Relaxed structures from a DFT study of an O vacancy near the interface of amorphous Al2O3 on monolayer WSe2

They can include metastable forms and reference structures, such as a clean host or a free molecule. Learned potentials proposed many of the starting structures, and made any amorphous part.

A reaction's end (Al64H9O99Se32W16, charge +1), relaxed in HSE06+D3(BJ):
220
Lattice="13.1978 0 0 0 11.4296 0 0 0 19.3007" pbc="T T T"
Se 3.599 0.745 1.622
Se 6.911 0.754 1.626
Se 10.211 0.761 1.649
Se 1.943 3.596 1.631
Se 5.255 3.595 1.624
Se 8.556 3.61 1.647
Se 3.599 6.444 1.596
Se 0.282 6.454 1.632
Se 6.91 6.454 1.613
Se 1.946 9.315 1.617
Se 5.254 9.322 1.601
Se 8.563 9.33 1.62
Se 11.846 9.329 1.63
Se 0.312 0.729 1.663
Se 11.845 3.629 1.693
Se 10.199 6.476 1.664
W 3.608 8.347 3.247
W 3.601 2.65 3.28
W 0.313 2.651 3.308
W 6.904 2.655 3.288
W 10.197 2.66 3.311
W 1.952 5.507 3.268
W 5.25 5.508 3.265
W 8.545 5.515 3.296
W 11.85 5.526 3.321
W 0.297 8.36 3.274
W 6.9 8.367 3.256
W 10.203 8.382 3.292
W 1.968 11.214 3.287
W 5.253 11.223 3.268
W 8.553 11.229 3.287
W 11.857 11.221 3.303
Se 0.324 0.739 4.936
Se 3.614 0.747 4.934
Se 6.895 0.746 4.93
Se 10.2 0.751 4.949
Se 1.965 3.616 4.943
Se 5.249 3.61 4.931
Se 0.321 6.463 4.941
Se 3.602 6.454 4.913
Se 6.884 6.475 4.921
Se 10.186 6.486 4.949
Se 1.97 9.286 4.906
Se 5.241 9.308 4.902
Se 8.539 9.315 4.916
Se 11.859 9.316 4.942
Se 8.54 3.61 4.955
Se 11.855 3.608 4.966
H 1.626 8.189 7.075
H 1.733 11.396 7.149
H 9.524 6.062 7.379
H 7.374 8.427 7.658
O 12.232 0.845 7.809
O 6.941 9.289 7.766
O 1.496 10.771 7.84
O 9.673 10.474 7.864
O 1.423 2.338 7.984
O 9.578 5.372 8.046
O 1.488 7.873 7.981
O 4.304 7.493 8.098
Al 10.469 0.687 8.232
O 6.979 6.045 8.171
O 12.192 6.351 8.165
O 7.173 3.295 8.315
O 12.21 9.205 8.291
O 6.882 0.531 8.375
O 4.399 1.949 8.382
O 4.476 4.747 8.523
Al 5.297 8.927 8.511
Al 7.987 10.617 8.453
Al 12.996 2.336 8.555
O 11.741 3.52 8.623
O 4.339 10.382 8.564
Al 13.012 10.814 8.638
Al 5.467 3.326 8.705
Al 13.03 7.691 8.688
Al 8.025 4.842 8.825
Al 11.211 5.153 8.823
Al 5.464 6.3 8.883
Al 5.2 0.462 8.976
Al 8.239 2.004 8.988
Al 2.822 7.392 9.04
Al 2.7 2.068 9.067
Al 10.662 9.595 9.061
H 10.268 3.25 9.28
Al 2.489 10.37 9.347
O 9.361 3.469 9.633
O 11.404 11.12 9.734
O 2.398 5.908 9.834
O 6 8.034 9.813
O 9.93 8.309 9.908
O 2.797 0.541 10.017
O 0.783 10.157 10.009
Al 3.692 4.658 10.189
O 3.004 8.763 10.182
O 8.364 10.436 10.165
O 0.026 1.788 10.277
O 2.579 3.234 10.425
O 0.221 7.499 10.438
O 5.383 3.39 10.516
O 7.791 1.666 10.646
O 7.737 4.953 10.638
O 10.736 5.558 10.582
O 5.029 5.917 10.634
O 5.207 0.623 10.711
Al 1.107 6.036 11.105
Al 12.028 0.773 11.213
Al 8.656 8.96 11.18
O 0.178 4.5 11.252
Al 9.35 4.453 11.283
Al 10.826 7.305 11.293
Al 0.089 9.289 11.401
Al 8.639 0.278 11.494
Al 1.034 2.823 11.52
Al 5.859 7.662 11.49
Al 6.234 1.79 11.579
Al 6.127 4.73 11.573
Al 3.622 0.634 11.652
O 10.31 0.966 11.708
O 11.593 8.878 11.776
O 9.197 7.436 11.962
Al 3.118 8.727 11.985
O 7.016 8.906 12.042
O 10.579 3.515 12.161
Al 11.877 4.726 12.206
O 12.747 10.88 12.262
O 3.722 10.397 12.399
O 1.973 1.054 12.53
O 2.126 6.223 12.462
O 1.434 8.905 12.529
O 9.197 10.104 12.497
O 7.152 0.418 12.604
O 6.71 3.285 12.635
O 6.553 6.351 12.603
O 11.772 6.475 12.641
O 4.487 7.806 12.599
O 12.641 1.874 12.685
O 4.434 1.893 12.775
O 4.631 4.775 13.003
O 1.906 3.487 13.063
O 8.837 5.107 13.093
Al 10.939 10.024 13.114
Al 8.2 6.755 13.154
Al 10.693 1.946 13.258
Al 0.431 0.547 13.493
Al 7.433 9.668 13.63
Al 2.743 5.138 13.696
O 8.843 2.223 13.772
O 12.353 4.311 13.848
Al 5.115 6.471 13.777
Al 2.859 1.987 13.883
Al 5.317 3.23 13.909
Al 8.05 3.776 13.883
O 10.921 0.103 14.078
Al 4.069 10.416 14.127
Al 7.639 1.013 14.173
Al 11.917 7.098 14.278
O 8.009 8.041 14.341
Al 1.302 9.008 14.274
Al 0.613 3.577 14.395
O 11.078 8.709 14.393
O 5.699 9.98 14.605
O 0.619 10.584 14.697
O 3.452 0.492 14.848
O 6.668 4.334 14.838
O 3.687 6.22 14.8
O 3.004 9.133 14.812
O 8.052 10.873 14.8
O 6.265 1.835 14.926
O 1.074 1.889 14.852
O 3.789 3.218 14.934
O 0.326 7.681 14.912
O 11.096 2.353 15.001
O 1.544 4.936 15.034
Al 11.338 4.092 15.338
O 5.97 6.963 15.413
O 11.215 5.974 15.458
Al 10.766 0.68 15.757
O 9.532 4.209 15.914
Al 7.69 7.659 16.082
Al 10.688 8.975 16.139
O 12.945 3.639 16.238
Al 4.526 6.459 16.31
O 9.07 1.23 16.392
Al 5.895 10.177 16.388
O 12.383 0.56 16.545
Al 6.747 4.729 16.54
O 9.533 7.734 16.528
Al 0.329 10.609 16.524
Al 8.363 10.932 16.548
Al 3.342 0.556 16.622
Al 3.162 8.992 16.628
O 10.055 10.509 16.567
Al 6.21 1.794 16.698
Al 0.421 1.887 16.661
Al 3.755 3.511 16.694
Al 1.03 4.851 16.708
Al 9.779 5.962 16.665
Al 0.318 7.842 16.74
O 7.298 9.238 16.811
O 7.891 6.007 16.862
O 12.289 9.107 16.876
O 4.196 10.42 16.928
Al 9.089 2.852 17.006
O 4.974 4.826 16.963
O 1.477 9.202 16.963
O 6.721 0.177 17.074
O 1.643 0.534 17.067
O 4.459 1.901 17.144
O 7.276 3.137 17.24
O 2.169 3.665 17.338
O 3.885 7.641 17.319
O 0.52 6.311 17.442
O 10.629 5.501 18.13
O 10.335 2.89 18.225
H 11.526 5.835 18.207
O 12.95 2.232 18.404
H 11.964 2.429 18.383
H 10.523 3.844 18.394
H 0.187 2.885 18.962
